Relaxed structures: P63/mmc Tc(0001) on Fm-3m Al(111)

1 cell of Tc(0001) on 1 of Al(111), with [1-210] along [10-1]; the film is strained by +2.9% and +2.9% in the plane and −1.7% along its normal. The learned potential PET-MAD placed the film on the substrate, for up to three pairs of terminations. DFT then relaxed up to 6 Å on each side of the interface, with the rest of the substrate held and the rest of the film rigid, and the same atoms of each slab alone.

The interface (Al6Tc6), relaxed in r2SCAN+rVV10:
12
Lattice="2.8127 0 0 -1.4063 2.4359 0 0 0 38.4" pbc="T T F"
Al 1.405 0.803 7.129
Al 0.002 1.62 9.448
Al 0 0 11.744
Al 1.406 0.812 14.041
Al -0.003 1.623 16.338
Al 2.797 0.004 18.662
Tc 1.388 0.817 20.774
Tc 2.789 0.007 22.812
Tc 1.399 0.807 25.036
Tc 1.403 2.428 27.105
Tc 1.399 0.811 29.273
Tc 1.401 2.435 31.306

The strained slab of P63/mmc Tc(0001) alone (Tc6), relaxed in r2SCAN+rVV10:
6
Lattice="2.8127 0 0 -1.4063 2.4359 0 0 0 24" pbc="T T F"
Tc 1.386 0.805 6.747
Tc 1.384 2.43 8.735
Tc 1.383 0.804 10.987
Tc 1.394 2.421 13.056
Tc 1.389 0.804 15.225
Tc 1.391 2.428 17.257
